Relaxed structures: P4/nmm WO3(001) on I-4 Cu2ZnSnS4(100)

2 cells of WO3(001) on 1 of Cu2ZnSnS4(100), with [100] along [010]; the film is strained by +1.8% and +1.6% in the plane and −0.6% along its normal. The learned potential PET-MAD placed the film on the substrate, for up to three pairs of terminations. DFT then relaxed up to 6 Å on each side of the interface, with the rest of the substrate held and the rest of the film rigid, and the same atoms of each slab alone.

The interface (18 Cu, 72 O, 36 S, 9 Sn, 24 W and 9 Zn atoms), relaxed in r2SCAN+rVV10:
168
Lattice="5.3958 0 0 0 10.7689 0 0 0 61.44" pbc="T T F"
S 1.429 9.623 6.586
S 3.938 6.584 6.651
Sn 2.661 8.156 7.899
Cu 0.255 10.191 8.292
Zn 5.148 5.97 8.35
Cu 2.686 2.675 9.118
S 1.24 1.166 9.444
S 4.138 4.163 9.496
S 1.423 6.748 9.594
S 4.058 9.38 9.574
Cu 2.729 5.372 10.871
Cu 0.019 8.05 10.855
Zn 2.709 10.719 10.868
Sn 0.029 2.676 10.959
S 4.102 6.687 12.171
S 1.262 9.462 12.209
S 3.975 1.28 12.333
S 1.463 4.11 12.305
Cu 0 0 13.597
Cu 2.698 2.692 13.597
Zn 0 5.385 13.597
Sn 2.698 8.077 13.597
S 1.393 1.3 14.867
S 3.968 4.085 14.902
S 1.305 6.684 15.024
S 4.125 9.469 14.99
Zn 2.698 0 16.295
Sn 0 2.692 16.295
Cu 2.698 5.385 16.295
Cu 0 8.077 16.295
S 4.091 6.684 17.565
S 1.27 9.469 17.6
S 4.003 1.3 17.722
S 1.428 4.085 17.688
Cu 0 0 18.993
Cu 2.698 2.692 18.993
Zn 0 5.385 18.993
Sn 2.698 8.077 18.993
S 1.393 1.3 20.263
S 3.968 4.085 20.298
S 1.305 6.684 20.42
S 4.125 9.469 20.386
Zn 2.698 0 21.691
Sn 0 2.692 21.691
Cu 2.698 5.385 21.691
Cu 0 8.077 21.691
S 4.091 6.684 22.961
S 1.27 9.469 22.996
S 4.003 1.3 23.118
S 1.428 4.085 23.083
Cu 0 0 24.389
Cu 2.698 2.692 24.389
Zn 0 5.385 24.389
Sn 2.698 8.077 24.389
S 3.918 4.135 25.646
S 1.384 1.266 25.684
S 1.338 6.676 25.82
S 4.104 9.501 25.785
Sn 5.288 2.679 27.005
Cu 0.011 8.102 27.017
Cu 2.843 5.493 27.154
Zn 2.665 10.739 27.203
S 1.421 4.019 28.279
S 4.222 6.816 28.424
S 1.308 9.331 28.435
S 3.92 1.416 28.603
Cu 5.15 10.47 29.478
Zn 0.378 5.611 29.598
Cu 2.195 2.41 29.718
Sn 2.632 8.004 30.156
S 2.399 5.597 30.769
S 3.52 10.12 30.955
O 0.981 2.442 31.228
O 0.871 8.097 31.409
W 0.512 2.534 32.925
O 4.685 3.913 32.916
O 4.675 6.55 33.031
O 4.705 1.184 33.05
W 0.501 7.913 33.157
O 2.022 1.183 33.269
O 2.014 3.878 33.291
O 4.744 9.248 33.387
O 2.036 9.256 33.447
W 3.197 5.226 33.47
O 2.013 6.59 33.477
W 3.2 10.615 33.5
O 0.61 2.541 35.099
O 3.522 5.161 35.18
O 0.628 7.869 35.178
O 3.476 10.697 35.235
W 0.673 2.529 36.87
W 0.679 7.918 36.947
O 2.038 1.188 37.118
O 4.736 1.187 37.122
O 2.035 3.881 37.118
O 4.732 3.875 37.116
O 2.038 6.572 37.118
O 4.736 6.572 37.122
O 2.035 9.265 37.118
O 4.732 9.26 37.116
W 3.386 5.226 37.35
W 3.386 10.61 37.35
O 0.69 2.532 39.034
O 0.69 7.917 39.034
O 3.388 5.226 39.1
O 3.388 10.61 39.1
W 0.688 2.533 40.783
W 0.688 7.918 40.783
O 2.038 1.188 41.016
O 4.736 1.187 41.02
O 2.035 3.881 41.016
O 4.732 3.875 41.014
O 2.038 6.572 41.016
O 4.736 6.572 41.02
O 2.035 9.265 41.016
O 4.732 9.26 41.014
W 3.386 5.226 41.249
W 3.386 10.61 41.249
O 0.69 2.532 42.932
O 0.69 7.917 42.932
O 3.388 5.226 42.998
O 3.388 10.61 42.998
W 0.688 2.533 44.682
W 0.688 7.918 44.682
O 2.038 1.188 44.915
O 4.736 1.187 44.918
O 2.035 3.881 44.915
O 4.732 3.875 44.913
O 2.038 6.572 44.915
O 4.736 6.572 44.918
O 2.035 9.265 44.915
O 4.732 9.26 44.913
W 3.386 5.226 45.147
W 3.386 10.61 45.147
O 0.69 2.532 46.831
O 0.69 7.917 46.831
O 3.388 5.226 46.896
O 3.388 10.61 46.896
W 0.688 2.533 48.58
W 0.688 7.918 48.58
O 2.038 1.188 48.813
O 4.736 1.187 48.816
O 2.035 3.881 48.813
O 4.732 3.875 48.811
O 2.038 6.572 48.813
O 4.736 6.572 48.816
O 2.035 9.265 48.813
O 4.732 9.26 48.811
W 3.386 5.226 49.045
W 3.386 10.61 49.045
O 0.698 2.536 50.785
O 3.386 5.226 50.803
O 0.698 7.92 50.785
O 3.386 10.61 50.803
W 0.768 2.534 52.501
W 0.768 7.918 52.501
O 1.983 1.207 52.861
O 4.739 1.218 52.902
O 4.736 3.843 52.907
O 1.983 3.865 52.857
O 1.983 6.591 52.861
O 4.739 6.603 52.902
O 1.983 9.25 52.857
O 4.736 9.228 52.907
W 3.486 5.225 53.124
W 3.486 10.609 53.124
O 3.368 5.228 54.804
O 3.368 10.613 54.804

The strained slab of P4/nmm WO3(001) alone (72 O and 24 W atoms), relaxed in r2SCAN+rVV10:
96
Lattice="5.3958 0 0 0 10.7689 0 0 0 38.4" pbc="T T F"
O 0.708 2.561 7.405
O 0.708 7.946 7.405
W 0.581 2.56 9.084
W 0.581 7.945 9.084
O 4.727 1.176 9.301
O 4.726 3.944 9.303
O 4.726 6.56 9.301
O 4.727 9.329 9.303
O 2.087 1.198 9.36
O 2.087 3.922 9.362
O 2.087 6.583 9.36
O 2.087 9.306 9.361
W 3.3 5.253 9.711
W 3.3 10.637 9.711
O 0.669 2.558 11.36
O 3.371 5.254 11.436
O 0.669 7.943 11.36
O 3.371 10.638 11.436
W 0.666 2.56 13.107
W 0.666 7.945 13.107
O 2.015 1.214 13.357
O 4.713 1.214 13.36
O 2.013 3.907 13.357
O 4.709 3.902 13.355
O 2.015 6.599 13.357
O 4.713 6.599 13.36
O 2.013 9.292 13.357
O 4.709 9.287 13.355
W 3.364 5.253 13.589
W 3.364 10.637 13.589
O 0.667 2.559 15.273
O 3.365 5.252 15.339
O 0.667 7.944 15.273
O 3.365 10.637 15.339
W 0.666 2.56 17.022
W 0.666 7.945 17.022
O 2.015 1.214 17.255
O 4.713 1.214 17.259
O 2.013 3.907 17.255
O 4.709 3.902 17.253
O 2.015 6.599 17.255
O 4.713 6.599 17.259
O 2.013 9.292 17.255
O 4.709 9.287 17.253
W 3.364 5.253 17.487
W 3.364 10.637 17.487
O 0.667 2.559 19.171
O 3.365 5.252 19.237
O 0.667 7.944 19.171
O 3.365 10.637 19.237
W 0.666 2.56 20.921
W 0.666 7.945 20.921
O 2.015 1.214 21.153
O 4.713 1.214 21.157
O 2.013 3.907 21.153
O 4.709 3.902 21.151
O 2.015 6.599 21.153
O 4.713 6.599 21.157
O 2.013 9.292 21.153
O 4.709 9.287 21.151
W 3.364 5.253 21.386
W 3.364 10.637 21.386
O 0.667 2.559 23.069
O 3.365 5.252 23.135
O 0.667 7.944 23.069
O 3.365 10.637 23.135
W 0.666 2.56 24.819
W 0.666 7.945 24.819
O 4.709 3.902 25.05
O 4.709 9.287 25.05
O 2.015 1.214 25.052
O 4.713 1.214 25.055
O 2.013 3.907 25.052
O 2.015 6.599 25.052
O 4.713 6.599 25.055
O 2.013 9.292 25.052
W 3.364 5.253 25.284
W 3.364 10.637 25.284
O 0.675 2.563 27.023
O 3.363 5.253 27.041
O 0.675 7.947 27.023
O 3.363 10.637 27.041
W 0.746 2.561 28.739
W 0.746 7.945 28.739
O 1.961 1.234 29.099
O 4.717 1.245 29.141
O 1.96 3.892 29.095
O 4.714 3.87 29.145
O 1.961 6.618 29.099
O 4.717 6.63 29.141
O 1.96 9.277 29.095
O 4.714 9.255 29.145
W 3.463 5.252 29.363
W 3.463 10.636 29.363
O 3.346 5.255 31.043
O 3.346 10.639 31.043

The interface (18 Cu, 72 O, 36 S, 9 Sn, 24 W and 9 Zn atoms), relaxed in r2SCAN+rVV10:
168
Lattice="5.3958 0 0 0 10.7689 0 0 0 64" pbc="T T F"
S 1.843 4.797 7.767
S 3.369 6.274 7.871
Sn 2.123 8.341 8.981
Zn 5.387 5.524 9.157
Cu 2.264 3.329 9.357
Cu 0.347 10.395 9.747
S 1.499 1.409 10.29
S 4.068 4.079 10.442
S 4.008 9.297 10.454
S 1.252 6.74 10.665
Sn 0.036 2.68 11.845
Cu 2.706 5.37 11.76
Zn 2.773 10.751 11.753
Cu 5.345 8.118 11.908
S 4.066 6.667 13.112
S 1.294 9.521 13.122
S 4.011 1.289 13.238
S 1.458 4.083 13.221
Cu 0 0 14.517
Cu 2.698 2.692 14.517
Zn 0 5.385 14.517
Sn 2.698 8.077 14.517
S 1.393 1.3 15.788
S 3.968 4.085 15.822
S 1.305 6.684 15.945
S 4.125 9.469 15.91
Zn 2.698 0 17.215
Sn 0 2.692 17.215
Cu 2.698 5.385 17.215
Cu 0 8.077 17.215
S 4.091 6.684 18.486
S 1.27 9.469 18.52
S 4.003 1.3 18.643
S 1.428 4.085 18.608
Cu 0 0 19.913
Cu 2.698 2.692 19.913
Zn 0 5.385 19.913
Sn 2.698 8.077 19.913
S 1.393 1.3 21.184
S 3.968 4.085 21.218
S 1.305 6.684 21.341
S 4.125 9.469 21.306
Zn 2.698 0 22.611
Sn 0 2.692 22.611
Cu 2.698 5.385 22.611
Cu 0 8.077 22.611
S 4.091 6.684 23.881
S 1.27 9.469 23.916
S 4.003 1.3 24.039
S 1.428 4.085 24.004
Cu 0 0 25.309
Cu 2.698 2.692 25.309
Zn 0 5.385 25.309
Sn 2.698 8.077 25.309
S 1.401 1.288 26.607
S 3.958 4.044 26.61
S 1.328 6.671 26.7
S 4.092 9.53 26.702
Cu 0.071 8.142 27.89
Sn 5.324 2.601 28.036
Cu 2.698 5.38 28.003
Zn 2.646 0.017 28.125
S 4.164 6.741 29.072
S 1.318 4.086 29.298
S 1.299 9.385 29.332
S 4.011 1.261 29.681
Cu 3.056 3.183 30.373
Zn 5.35 5.467 30.631
Sn 3.207 8.393 30.684
Cu 5.131 10.231 30.761
S 1.946 6.37 31.741
S 3.393 4.818 31.825
O 0.373 9.6 32.578
O 0.419 3.994 32.655
O 4.341 8.033 34.327
W 0.334 9.276 34.294
W 0.355 3.864 34.366
O 4.388 -0.001 34.548
O 1.745 2.613 34.528
O 4.366 2.627 34.487
O 1.691 8.027 34.462
O 4.424 5.39 34.606
O 1.733 10.755 34.569
O 1.73 5.34 34.661
W 3.046 6.584 34.844
W 3.045 1.204 34.904
O 0.345 3.944 36.523
O 0.327 9.352 36.482
O 3.066 1.283 36.622
O 3.082 6.77 36.557
W 0.349 3.97 38.286
W 0.346 9.359 38.259
O 1.7 2.63 38.508
O 4.398 2.63 38.512
O 1.697 5.323 38.508
O 4.393 5.318 38.506
O 1.7 8.015 38.508
O 4.398 8.014 38.512
O 1.697 10.707 38.508
O 4.393 10.702 38.506
W 3.048 1.284 38.74
W 3.048 6.668 38.74
O 0.351 3.975 40.424
O 0.351 9.359 40.424
O 3.05 1.284 40.49
O 3.05 6.668 40.49
W 0.35 3.976 42.174
W 0.35 9.36 42.174
O 1.7 2.63 42.407
O 4.398 2.63 42.41
O 1.697 5.323 42.407
O 4.393 5.318 42.404
O 1.7 8.015 42.407
O 4.398 8.014 42.41
O 1.697 10.707 42.407
O 4.393 10.702 42.404
W 3.048 1.284 42.639
W 3.048 6.668 42.639
O 0.351 3.975 44.322
O 0.351 9.359 44.322
O 3.05 1.284 44.388
O 3.05 6.668 44.388
W 0.35 3.976 46.072
W 0.35 9.36 46.072
O 1.7 2.63 46.305
O 4.398 2.63 46.308
O 1.697 5.323 46.305
O 4.393 5.318 46.303
O 1.7 8.015 46.305
O 4.398 8.014 46.308
O 1.697 10.707 46.305
O 4.393 10.702 46.303
W 3.048 1.284 46.537
W 3.048 6.668 46.537
O 0.351 3.975 48.221
O 0.351 9.359 48.221
O 3.05 1.284 48.286
O 3.05 6.668 48.286
W 0.35 3.976 49.97
W 0.35 9.36 49.97
O 1.7 2.63 50.203
O 4.398 2.63 50.206
O 1.697 5.323 50.203
O 4.393 5.318 50.201
O 1.7 8.015 50.203
O 4.398 8.014 50.206
O 1.697 10.707 50.203
O 4.393 10.702 50.201
W 3.048 1.284 50.435
W 3.048 6.668 50.435
O 3.047 1.284 52.193
O 0.359 3.978 52.175
O 3.047 6.668 52.193
O 0.359 9.363 52.175
W 0.43 3.976 53.891
W 0.43 9.361 53.891
O 1.644 5.308 54.247
O 1.644 10.692 54.247
O 1.645 2.649 54.251
O 4.401 2.661 54.292
O 4.398 5.286 54.297
O 1.645 8.034 54.251
O 4.401 8.046 54.292
O 4.398 10.67 54.297
W 3.147 1.283 54.514
W 3.147 6.667 54.514
O 3.03 1.286 56.195
O 3.03 6.671 56.195
